Relaxed surfaces of Nb4PbSn3O12F4 (P1)

Miller indices refer to the conventional cell with roughly a = 12.3 Å, b = 4.9 Å, c = 5.6 Å, alpha = 90.0°, beta = 93.7°, gamma = 90.0°. A slab's termination, or an adsorbate's site, needn't be the most stable one. Unless it was free, the lattice is the bulk crystal's, which may come from another functional.

A (100) slab (4 F, 4 Nb, 12 O, 1 Pb and 3 Sn atoms), relaxed in r2SCAN+rVV10 with the first 12 atoms held:
24
Lattice="4.8853 0 0 -0.0181 5.5465 0 0 0 25.5802" pbc="T T F"
O 1.409 1.612 10.958
O 1.009 4.38 10.954
Nb 2.489 0.198 11.429
Nb 4.818 2.963 11.427
O 3.956 1.151 12.276
O 3.351 3.927 12.283
O 1.521 0.003 13.319
O 0.901 2.779 13.322
Nb 0.063 0.971 14.188
Nb 2.385 3.734 14.179
O 3.435 2.298 14.647
O 3.833 5.099 14.681
F 3.255 1.562 7.447
F 4.039 4.337 7.446
Sn 4.775 0.607 8.511
Sn 2.523 3.378 8.514
O 4.012 2.53 9.788
O 3.274 5.303 9.788
O 0.831 1.425 15.812
O 1.573 4.158 15.814
Pb 2.537 0.548 17.063
Sn 0.169 3.335 17.157
F 1.743 2.497 18.174
F 0.77 5.159 18.164
